Relaxed surfaces of PtNiO2 (R-3m)

Miller indices refer to the conventional cell with roughly a = 2.9 Å, c = 18.4 Å. A slab's termination, or an adsorbate's site, needn't be the most stable one. Unless it was free, the lattice is the bulk crystal's, which may come from another functional.

A (01-12) slab (4 Ni, 8 O and 4 Pt atoms, net moment 3.9 μB), relaxed in r2SCAN:
16
Lattice="2.8681 0 0 0 6.201 0 0 0 22.4528" pbc="T T F"
O 0 2.972 7.138
Ni 1.434 1.838 7.628
Pt 0 4.812 7.749
O 0 0.58 8.083
O 1.434 2.303 9.545
Ni 0 1.103 10.008
Pt 1.434 4.203 10.072
O 1.434 6.111 10.554
O 0 1.648 11.898
Ni 1.434 0.455 12.445
Pt 0 3.555 12.381
O 0 5.456 12.908
O 1.434 0.978 14.37
Pt 1.434 2.947 14.704
Ni 0 5.921 14.825
O 1.434 4.787 15.315

A (01-12) slab with H added as an adsorbate (1 H, 12 Ni, 24 O and 12 Pt atoms, net moment 13.1 μB), relaxed in r2SCAN with the first 24 atoms held:
49
Lattice="2.8681 6.201 0 -5.7362 6.201 0 0 0 22.4528" pbc="T T F"
O 0 2.972 5.888
O -2.868 9.173 5.888
O 0 9.173 5.888
Ni -1.434 1.838 6.378
Ni -4.302 8.039 6.378
Ni -1.434 8.039 6.378
Pt -2.868 4.812 6.499
Pt 0 4.812 6.499
Pt -2.868 11.013 6.499
O 0 0.58 6.833
O -2.868 6.781 6.833
O 0 6.781 6.833
O -1.434 2.303 8.295
O -4.302 8.504 8.295
O -1.434 8.504 8.295
Ni 0 1.103 8.758
Pt -1.434 4.203 8.822
Pt 1.434 4.203 8.822
Ni -2.868 7.304 8.758
Ni 0 7.304 8.758
Pt -1.434 10.404 8.822
O -4.302 6.111 9.304
O -1.434 6.111 9.304
O 1.434 6.111 9.304
O -0.004 1.644 10.65
O -2.866 7.848 10.635
O 0.004 7.844 10.653
Pt -2.863 3.55 11.137
Pt 0.001 3.55 11.145
Pt -2.876 9.752 11.131
Ni -4.303 6.642 11.179
Ni -1.434 6.652 11.19
Ni 1.433 6.656 11.203
O -2.864 5.448 11.652
O 0.008 5.452 11.687
O -2.887 11.649 11.68
O -4.267 7.157 13.065
O -1.477 7.204 13.088
O 1.435 7.204 13.121
Pt -1.443 2.957 13.464
Pt -4.279 9.059 13.498
Pt -1.453 9.159 13.462
Ni -2.864 5.921 13.572
Ni -0.047 5.978 13.587
Ni -2.832 12.164 13.587
O -4.273 4.802 14.096
O -1.465 4.801 14.097
O 1.428 4.789 14.232
H 1.429 4.656 15.188

A (01-12) slab with S added as an adsorbate (12 Ni, 24 O, 12 Pt and 1 S atoms, net moment 12.3 μB), relaxed in r2SCAN with the first 24 atoms held:
49
Lattice="2.8681 6.201 0 -5.7362 6.201 0 0 0 22.4528" pbc="T T F"
O 0 2.972 5.888
O -2.868 9.173 5.888
O 0 9.173 5.888
Ni -1.434 1.838 6.378
Ni -4.302 8.039 6.378
Ni -1.434 8.039 6.378
Pt -2.868 4.812 6.499
Pt 0 4.812 6.499
Pt -2.868 11.013 6.499
O 0 0.58 6.833
O -2.868 6.781 6.833
O 0 6.781 6.833
O -1.434 2.303 8.295
O -4.302 8.504 8.295
O -1.434 8.504 8.295
Ni 0 1.103 8.758
Pt -1.434 4.203 8.822
Pt 1.434 4.203 8.822
Ni -2.868 7.304 8.758
Ni 0 7.304 8.758
Pt -1.434 10.404 8.822
O -4.302 6.111 9.304
O -1.434 6.111 9.304
O 1.434 6.111 9.304
O -0.004 7.839 10.645
O -0.001 1.639 10.66
O -2.862 7.833 10.659
Pt -2.875 3.549 11.115
Pt -0.02 3.547 11.164
Ni -4.301 6.646 11.198
Ni -1.439 6.639 11.191
Ni 1.436 6.638 11.186
Pt -2.843 9.737 11.161
O -2.878 5.44 11.658
O -0.011 5.448 11.689
O -2.852 11.641 11.661
O -1.491 7.144 13.082
O -4.303 7.165 13.119
O 1.488 7.158 13.073
Pt -4.304 9.16 13.432
Pt -1.347 2.931 13.542
Pt -1.525 9.108 13.547
Ni -2.878 5.892 13.591
Ni 0.007 5.987 13.625
Ni -2.867 12.125 13.579
O -4.343 4.806 14.106
O -1.408 4.823 14.105
O 1.444 4.809 14.058
S 0.005 8.481 15.135
